Relaxed point defects in Ba2YInSe5 (Cmc21)

Each is one defect in a periodic cell, named by the atoms that it adds and removes. Nearby atoms may have rearranged, and its site needn't be the most stable one. Unless it was free, the lattice is the bulk crystal's, which may come from another functional.

One interstitial H atom (Ba12HIn6Se30Y6, charge +1), loosely relaxed in r2SCAN+rVV10:
55
Lattice="-6.4046 -9.3964 0 6.4046 -9.3964 0 0 0 13.3316" pbc="T T T"
Ba 0.012 -16.613 0.023
Ba -2.115 -7.208 0.019
Ba 2.149 -7.223 0.022
Se -2.109 -3.943 0.34
Se 0.024 -13.354 0.37
Se 2.137 -3.962 0.364
Se 2.167 -10.364 1.747
Se 0.014 -0.969 1.736
Se -2.117 -10.369 1.757
Y -2.121 -13.399 2.23
Y 2.173 -13.388 2.217
Y 0.007 -3.989 2.212
Se -4.244 -6.74 2.433
Se 0.009 -6.742 2.44
Se 4.275 -6.747 2.437
In -4.272 -10.349 3.243
In 0.032 -10.349 3.24
In 4.3 -10.358 3.262
Se 0.03 -12.919 4.171
Se -2.111 -3.52 4.191
Se 2.136 -3.52 4.175
Ba 0.018 -16.313 4.893
Ba -2.117 -6.901 4.935
Ba 2.148 -6.916 4.928
Se -4.263 -9.305 5.543
Se 0.016 -9.317 5.549
Se 4.301 -9.313 5.559
Ba -2.15 -11.617 6.457
Ba 2.177 -11.597 6.58
Ba 0.03 -2.209 6.702
Se -2.098 -14.889 7.005
Se 2.128 -14.859 7.022
Se 0.029 -5.464 7.04
Se -2.106 -8.457 8.404
Se 2.145 -8.478 8.418
Se 0.023 -17.944 8.452
Y 0.009 -15.038 8.856
Y 2.182 -5.457 8.875
Y -2.131 -5.434 8.876
Se -4.073 -12.079 9.102
H -1.589 -12.143 9.085
Se -0.061 -12.141 9.096
Se 4.216 -12.071 9.1
In -4.213 -8.466 9.941
In 4.262 -8.494 9.95
In 0.012 -8.371 9.93
Se -2.103 -15.317 10.844
Se 2.137 -15.293 10.84
Se 0.025 -5.855 10.852
Ba 0.03 -2.503 11.569
Ba 2.167 -11.902 11.68
Ba -2.145 -11.88 11.796
Se -4.27 -9.495 12.238
Se 0.018 -9.498 12.187
Se 4.291 -9.526 12.244

One interstitial H atom (Ba12HIn6Se30Y6, atomic moments summing to 0.6 μB), loosely relaxed in r2SCAN+rVV10:
55
Lattice="-6.4046 -9.3964 0 6.4046 -9.3964 0 0 0 13.3316" pbc="T T T"
Ba -0.015 -16.563 0.012
Ba -2.146 -7.187 0.002
Ba 2.13 -7.172 0.008
Se -0.022 -13.29 0.345
Se -2.136 -3.915 0.297
Se 2.129 -3.9 0.342
Se 2.146 -10.314 1.747
Se -2.136 -10.332 1.781
Se -0.003 -0.916 1.759
Y 2.165 -13.344 2.145
Y -2.171 -13.309 2.228
Y -0.027 -3.949 2.182
Se -4.28 -6.697 2.415
Se -0.016 -6.715 2.418
Se 4.259 -6.671 2.44
In -4.287 -10.365 3.284
In 4.271 -10.352 3.274
In 0.023 -10.272 3.25
Se 0.183 -12.879 4.225
H -1.732 -12.702 4.203
Se -2.148 -3.497 4.168
Se 1.987 -3.506 4.19
Ba -0.004 -16.289 4.911
Ba -2.15 -6.871 4.909
Ba 2.123 -6.871 4.915
Se -4.278 -9.275 5.559
Se -0.01 -9.275 5.561
Se 4.262 -9.273 5.554
Ba -2.158 -11.562 6.694
Ba 2.151 -11.56 6.706
Ba -0.018 -2.19 6.671
Se -2.138 -14.832 6.994
Se 2.128 -14.843 7.007
Se -0.012 -5.462 7.01
Se -0.006 -17.827 8.422
Se -2.144 -8.427 8.427
Se 2.129 -8.428 8.427
Y -0.008 -14.805 8.862
Y -2.144 -5.409 8.869
Y 2.126 -5.41 8.862
Se -4.278 -12.056 9.096
Se -0.007 -12.053 9.095
Se 4.275 -12.056 9.105
In -4.28 -8.409 9.936
In -0.008 -8.408 9.937
In 4.267 -8.41 9.933
Se -2.144 -15.256 10.837
Se 2.124 -15.258 10.844
Se -0.006 -5.862 10.845
Ba -2.141 -11.869 11.582
Ba 2.124 -11.866 11.573
Ba 0 -2.466 11.581
Se -4.281 -9.473 12.224
Se -0.009 -9.476 12.223
Se 4.26 -9.472 12.219
